Relaxed surfaces of Al3Mo8N16 (R-3m)

Miller indices refer to the conventional cell with roughly a = 5.7 Å, c = 27.0 Å. A slab's termination, or an adsorbate's site, needn't be the most stable one. Unless it was free, the lattice is the bulk crystal's, which may come from another functional.

A (0001) slab (6 Al, 16 Mo and 32 N atoms), relaxed in r2SCAN:
54
Lattice="5.7466 0 0 -2.8733 4.9767 0 0 0 31.1133" pbc="T T F"
N 1.392 0.804 7.404
N 4.355 0.804 7.404
N 2.873 3.37 7.404
N 0 3.318 7.479
Mo 2.873 1.659 8.437
Mo 0 1.642 8.542
Mo -1.451 4.155 8.542
Mo 1.451 4.155 8.542
N 1.522 0.879 9.879
N 4.224 0.879 9.879
N 2.873 3.219 9.879
N 0 3.318 10.01
Al 2.873 0.006 11.039
Al 1.442 2.485 11.039
Al 4.305 2.485 11.039
N 0 1.733 12.328
N 2.873 1.659 12.256
N -1.373 4.11 12.328
N 1.373 4.11 12.328
Mo 1.425 0.823 13.599
Mo 4.322 0.823 13.599
Mo 2.873 3.332 13.599
Mo 0 3.318 13.659
N 0 1.65 14.871
N 2.873 1.659 14.864
N -1.444 4.152 14.871
N 1.444 4.152 14.871
N 0 1.668 16.243
N 2.873 1.659 16.249
N -1.429 4.143 16.243
N 1.429 4.143 16.243
Mo 0 0 17.454
Mo -1.425 2.495 17.514
Mo 1.425 2.495 17.514
Mo 0 4.963 17.514
N 0 1.585 18.786
N -1.501 4.184 18.786
N 1.501 4.184 18.786
N 2.873 1.659 18.858
Al 1.442 0.833 20.074
Al 4.305 0.833 20.074
Al 2.873 3.312 20.074
N 0 0 21.103
N 2.873 0.099 21.234
N 1.522 2.439 21.234
N 4.224 2.439 21.234
Mo 0 1.675 22.572
Mo -1.422 4.139 22.572
Mo 1.422 4.139 22.572
Mo 2.873 1.659 22.676
N 0 0 23.634
N -1.392 2.514 23.71
N 1.392 2.514 23.71
N 0 4.925 23.71

A (0001) slab with N2 beyond the crystal's formula (6 Al, 16 Mo and 34 N atoms), relaxed in r2SCAN:
56
Lattice="5.7466 0 0 -2.8733 4.9767 0 0 0 33.8535" pbc="T T F"
N -1.849 4.385 6.712
N -2.095 4.527 7.775
N -0.085 1.848 8.772
N 1.23 4.126 8.772
N 2.85 1.673 8.877
Mo 5.69 0.033 9.762
Mo 2.89 0.019 9.931
Mo 1.385 2.518 9.939
Mo 4.302 2.464 9.931
N -0.018 1.564 11.247
N -1.547 4.211 11.165
N 1.51 4.21 11.247
N 2.872 1.66 11.429
Al 1.427 0.815 12.392
Al 4.31 0.829 12.43
Al 2.881 3.333 12.392
N -2.869 4.974 13.617
N 2.869 0.067 13.701
N 1.498 2.453 13.702
N 4.249 2.459 13.701
Mo 0.001 1.673 14.969
Mo 2.872 1.659 15.028
Mo -1.425 4.14 14.97
Mo 1.425 4.139 14.969
N 0 0 16.234
N -1.429 2.493 16.241
N 1.429 2.493 16.241
N 0 4.968 16.241
N 0 0 17.62
N 2.873 0.009 17.612
N 1.444 2.484 17.612
N 4.302 2.484 17.612
Mo 0.001 3.317 18.826
Mo 1.448 0.838 18.885
Mo 4.298 0.836 18.883
Mo 2.872 3.303 18.885
N 5.742 0.003 20.237
N -1.376 2.518 20.153
N 1.375 2.524 20.152
N 0.004 4.909 20.153
Al -1.437 4.147 21.424
Al -0.008 1.644 21.461
Al 1.446 4.161 21.461
N 0.001 3.317 22.425
N 1.363 0.767 22.607
N 2.891 3.413 22.607
N 4.42 0.766 22.689
Mo -1.429 2.512 23.922
Mo 1.488 2.459 23.914
Mo -0.017 4.958 23.922
Mo -2.816 4.944 24.092
N 0.024 3.304 24.977
N 1.643 0.85 25.081
N 2.959 3.128 25.081
N 4.968 0.449 26.079
N 4.722 0.591 27.142

A (0001) slab with Mo8N16 beyond the crystal's formula (3 Al, 16 Mo and 32 N atoms), relaxed in r2SCAN:
51
Lattice="5.7466 0 0 -2.8733 4.9767 0 0 0 30.2266" pbc="T T F"
N 0 0 7.603
N -1.43 2.492 7.594
N 1.43 2.492 7.594
N 0 4.969 7.594
Mo 0 1.657 8.676
Mo 2.873 1.659 8.657
Mo -1.438 4.148 8.676
Mo 1.438 4.148 8.676
N 0 0 9.99
N 2.873 0.015 9.968
N 1.45 2.481 9.968
N 4.297 2.481 9.968
N 2.873 0.024 11.335
N 1.458 2.476 11.335
N 4.289 2.476 11.335
N 0 0 11.362
Mo 0 3.318 12.544
Mo 1.452 0.838 12.62
Mo 4.295 0.838 12.62
Mo 2.873 3.3 12.62
N -1.364 2.53 13.9
N 1.364 2.53 13.9
N 0 4.893 13.9
N 0 0 13.985
Al 0 1.659 15.113
Al -1.437 4.147 15.113
Al 1.437 4.147 15.113
N 0 3.318 16.241
N 1.364 0.788 16.327
N 4.382 0.788 16.327
N 2.873 3.401 16.327
Mo 2.873 0.018 17.607
Mo 1.452 2.48 17.607
Mo 4.295 2.48 17.607
Mo 0 0 17.683
N 1.458 0.842 18.891
N 4.289 0.842 18.891
N 0 3.318 18.864
N 2.873 3.294 18.891
N 0 3.318 20.236
N 1.45 0.837 20.259
N 4.297 0.837 20.259
N 2.873 3.303 20.259
Mo 0 1.661 21.55
Mo 2.873 1.659 21.57
Mo -1.435 4.146 21.55
Mo 1.435 4.146 21.55
N 1.43 0.826 22.632
N 4.317 0.826 22.632
N 0 3.318 22.623
N 2.873 3.325 22.632

A (0001) slab with Al3Mo8N14 beyond the crystal's formula (12 Al, 32 Mo and 62 N atoms), relaxed in r2SCAN:
106
Lattice="5.7466 0 0 0 9.9534 0 0 0 31.1133" pbc="T T F"
N 1.402 0.803 7.413
N 4.355 0.806 7.413
N 2.925 3.465 7.417
N 1.524 5.788 7.421
N 0.004 8.292 7.4
N 5.731 3.389 7.489
N 2.907 8.235 7.476
Mo 2.879 1.657 8.442
Mo 0.043 6.671 8.436
Mo 0.011 1.636 8.54
Mo 4.305 4.128 8.533
Mo 1.434 9.133 8.549
Mo 1.458 4.179 8.564
Mo 2.855 6.653 8.551
Mo 4.339 9.138 8.569
N 4.402 5.862 9.813
N 1.53 0.877 9.883
N 4.233 0.885 9.883
N 2.875 3.221 9.889
N 1.355 5.868 9.901
N 0.015 8.196 9.885
N 0.008 3.318 10.02
N 2.88 8.294 10.011
Al 2.879 0.006 11.043
Al 1.445 2.488 11.043
Al 4.308 2.49 11.041
Al 5.732 4.989 11.022
Al 4.316 7.444 11.023
Al 1.436 7.464 11.052
N 0.001 1.732 12.33
N 2.875 1.658 12.259
N 1.374 4.11 12.332
N 4.374 4.114 12.326
N 5.739 6.632 12.251
N 2.877 6.708 12.326
N 1.502 9.086 12.327
N 4.245 9.087 12.327
Mo 1.425 0.822 13.599
Mo 4.322 0.822 13.6
Mo 2.873 3.332 13.6
Mo 1.448 5.798 13.597
Mo 4.297 5.799 13.599
Mo 5.745 8.308 13.597
Mo 0.001 3.319 13.659
Mo 2.874 8.294 13.658
N 0 1.65 14.871
N 2.874 1.659 14.865
N 1.444 4.152 14.872
N 4.303 4.152 14.872
N 0 6.636 14.864
N 2.873 6.627 14.871
N 1.429 9.127 14.87
N 4.318 9.127 14.87
N 0 1.667 16.242
N 2.873 1.659 16.249
N 1.429 4.144 16.243
N 4.318 4.144 16.244
N 0 6.636 16.249
N 2.874 6.645 16.243
N 1.444 9.119 16.242
N 4.303 9.119 16.242
Mo -0.001 -0.001 17.454
Mo 1.424 2.496 17.513
Mo 4.322 2.496 17.514
Mo 0.002 4.964 17.517
Mo 2.873 4.978 17.455
Mo 1.449 7.472 17.514
Mo 4.299 7.473 17.516
Mo 2.873 9.939 17.513
N -0.001 1.586 18.783
N 1.501 4.185 18.786
N 4.245 4.185 18.786
N 2.869 6.563 18.788
N 1.372 9.157 18.787
N 4.373 9.161 18.781
N 2.872 1.659 18.855
N 0.008 6.639 18.862
Al 1.439 0.828 20.072
Al 4.301 0.83 20.071
Al 2.868 3.311 20.071
Al 1.43 5.828 20.091
Al 4.311 5.807 20.061
Al 0.015 8.282 20.091
N 5.738 0 21.093
N 2.867 4.977 21.103
N 2.871 0.096 21.225
N 1.514 2.433 21.231
N 4.216 2.441 21.231
N 5.731 5.076 21.229
N 4.392 7.404 21.213
N 1.345 7.409 21.3
Mo 1.407 4.133 22.545
Mo 4.289 9.092 22.55
Mo 5.736 1.682 22.573
Mo 4.313 4.138 22.564
Mo 2.891 6.618 22.563
Mo 1.442 9.143 22.581
Mo 2.867 1.66 22.671
Mo 5.704 6.601 22.678
N 2.84 5.037 23.638
N 0.015 9.882 23.624
N 1.391 2.512 23.701
N 4.344 2.515 23.7
N 5.742 4.979 23.713
N 4.222 7.483 23.692
N 2.822 9.807 23.696

A (0001) slab with N2 beyond the crystal's formula (12 Al, 32 Mo and 66 N atoms), relaxed in r2SCAN:
110
Lattice="5.7466 0 0 0 9.9534 0 0 0 33.8715" pbc="T T F"
N 0 0.148 5.479
N 0 9.947 6.561
N 2.873 0.07 8.811
N 1.467 2.413 8.791
N 4.28 2.413 8.791
N 0 5.009 8.793
N 1.373 7.487 8.795
N 4.374 7.487 8.795
N 2.873 4.969 8.859
Mo 2.873 8.312 9.831
Mo 1.485 0.875 9.949
Mo 4.261 0.875 9.949
Mo 0 3.305 9.857
Mo 2.873 3.302 9.925
Mo 1.419 5.808 9.925
Mo 4.328 5.808 9.925
Mo 0 8.24 9.928
N 0 0.002 11.321
N 1.358 2.534 11.283
N 4.388 2.534 11.283
N 0 4.88 11.268
N 1.527 7.518 11.27
N 4.22 7.518 11.27
N 2.873 9.859 11.295
N 2.873 4.977 11.386
Al 0 1.655 12.416
Al 1.434 4.146 12.426
Al 4.313 4.146 12.426
Al 2.873 6.644 12.423
Al 1.435 9.125 12.409
Al 4.312 9.125 12.409
N 0 3.319 13.639
N 2.873 8.292 13.642
N 1.366 0.79 13.703
N 4.381 0.79 13.703
N 2.873 3.393 13.711
N 1.501 5.768 13.709
N 4.245 5.768 13.709
N 0 8.375 13.7
Mo 0 0 15.038
Mo 2.873 0.012 14.974
Mo 1.448 2.481 14.978
Mo 4.299 2.481 14.978
Mo 0 4.991 14.981
Mo 2.873 4.977 15.041
Mo 1.425 7.459 14.978
Mo 4.322 7.459 14.978
N 1.445 0.833 16.248
N 4.302 0.833 16.248
N 0 3.317 16.244
N 0 8.286 16.249
N 2.873 8.295 16.244
N 2.873 3.309 16.25
N 1.429 5.812 16.252
N 4.317 5.812 16.252
N 1.429 0.824 17.62
N 4.317 0.824 17.62
N 0 3.318 17.627
N 2.873 3.327 17.621
N 1.445 5.803 17.624
N 4.302 5.803 17.624
N 0 8.303 17.622
N 2.873 8.294 17.627
Mo 2.873 1.659 18.83
Mo 0 6.636 18.833
Mo 0 1.645 18.891
Mo 1.448 4.155 18.894
Mo 4.299 4.155 18.894
Mo 2.873 6.623 18.897
Mo 1.425 9.13 18.894
Mo 4.322 9.13 18.894
N 1.501 0.868 20.162
N 4.245 0.868 20.162
N 2.873 3.242 20.161
N 0 3.316 20.233
N 1.366 5.846 20.169
N 4.381 5.846 20.169
N 0 8.214 20.172
N 2.873 8.297 20.229
Al 1.434 2.489 21.446
Al 4.313 2.489 21.446
Al 2.873 9.945 21.449
Al 0 4.981 21.456
Al 1.435 7.464 21.462
Al 4.312 7.464 21.462
N 2.873 1.659 22.485
N 0 1.756 22.604
N 1.358 4.102 22.588
N 4.388 4.102 22.588
N 0 6.634 22.55
N 2.873 6.73 22.576
N 1.527 9.071 22.602
N 4.22 9.071 22.602
Mo 1.419 0.827 23.946
Mo 4.328 0.827 23.946
Mo 2.873 3.334 23.946
Mo 1.485 5.761 23.922
Mo 4.261 5.761 23.922
Mo 0 8.349 23.943
Mo 0 3.331 24.015
Mo 2.873 8.277 24.04
N 2.873 1.667 25.012
N 0 1.627 25.078
N 1.467 4.223 25.081
N 4.28 4.223 25.081
N 2.873 6.566 25.061
N 1.373 9.102 25.076
N 4.374 9.102 25.076
N 0 6.642 27.31
N 0 6.487 28.392

A (0001) slab with N6 beyond the crystal's formula (12 Al, 32 Mo and 70 N atoms), relaxed in r2SCAN:
114
Lattice="5.7466 0 0 0 9.9534 0 0 0 33.8715" pbc="T T F"
N 1.604 4.925 5.542
N 1.493 5.864 6.09
N 1.434 9.078 6.753
N 4.321 9.929 6.778
N 1.43 9.054 7.863
N 4.313 9.774 7.873
N 1.396 2.42 8.815
N 4.359 2.442 8.826
N 5.745 4.933 8.811
N 4.237 7.425 8.806
N 2.86 4.998 8.885
Mo 2.868 1.685 9.85
Mo 5.714 6.62 9.85
Mo 1.466 9.081 9.941
Mo 4.273 9.066 9.901
Mo 0.009 1.708 9.956
Mo 4.32 4.15 9.954
Mo 1.418 4.164 9.954
Mo 2.888 6.643 9.984
N 2.879 0.093 11.219
N 1.341 7.432 11.239
N 1.525 2.444 11.292
N 4.22 2.448 11.298
N 5.738 5.082 11.292
N 4.389 7.421 11.293
N 5.739 9.948 11.315
N 2.87 4.986 11.414
Al 1.446 0.819 12.397
Al 4.301 0.818 12.394
Al 2.871 3.317 12.44
Al 1.427 5.823 12.425
Al 4.315 5.81 12.446
Al 0.003 8.301 12.401
N 2.872 1.651 13.637
N 0.005 6.638 13.641
N 0 1.578 13.701
N 1.501 4.185 13.717
N 4.246 4.186 13.717
N 2.87 6.563 13.713
N 1.368 9.165 13.693
N 4.377 9.165 13.697
Mo 0 0.001 15.033
Mo 1.424 2.492 14.978
Mo 4.322 2.492 14.977
Mo 0.001 4.962 14.984
Mo 2.873 4.977 15.046
Mo 1.448 7.475 14.978
Mo 4.299 7.475 14.977
Mo 2.873 9.941 14.973
N 0 1.666 16.25
N 2.873 1.658 16.244
N 0 6.637 16.244
N 1.444 9.122 16.246
N 4.302 9.122 16.245
N 1.429 4.14 16.255
N 4.318 4.14 16.254
N 2.874 6.646 16.251
N 0 1.652 17.622
N 2.873 1.66 17.628
N 1.444 4.149 17.626
N 4.303 4.149 17.626
N 0 6.634 17.627
N 2.873 6.625 17.621
N 1.429 9.131 17.617
N 4.317 9.131 17.617
Mo 0 3.317 18.839
Mo 2.874 8.294 18.825
Mo 1.424 0.826 18.894
Mo 4.323 0.826 18.894
Mo 2.874 3.331 18.899
Mo 1.448 5.796 18.895
Mo 4.298 5.797 18.894
Mo 5.746 8.309 18.888
N 0 1.739 20.171
N 2.874 1.666 20.234
N 1.37 4.106 20.175
N 4.378 4.106 20.179
N 5.742 6.633 20.23
N 2.876 6.709 20.158
N 1.501 9.086 20.154
N 4.246 9.086 20.154
Al 2.876 0.001 21.431
Al 4.32 7.448 21.446
Al 1.432 7.462 21.425
Al 1.446 2.499 21.477
Al 4.3 2.499 21.475
Al 5.743 4.97 21.471
N 2.877 8.285 22.457
N 1.526 0.87 22.574
N 4.222 0.874 22.58
N 0.007 3.323 22.556
N 4.405 5.839 22.632
N 1.358 5.85 22.579
N 0.008 8.19 22.58
N 2.868 3.225 22.653
Mo 5.737 1.61 23.915
Mo 4.281 4.19 23.93
Mo 2.858 6.628 23.888
Mo 1.427 9.122 23.918
Mo 4.329 9.107 23.918
Mo 2.878 1.633 24.021
Mo 1.473 4.205 23.971
Mo 0.033 6.651 24.021
N 1.387 0.875 25.046
N 2.886 8.273 24.986
N 4.351 0.897 25.057
N 1.51 5.846 25.066
N 0.002 8.339 25.06
N 1.434 3.497 25.999
N 4.317 4.218 26.009
N 1.426 3.343 27.094
N 4.313 4.194 27.119
N 4.254 7.407 27.781
N 4.143 8.346 28.33
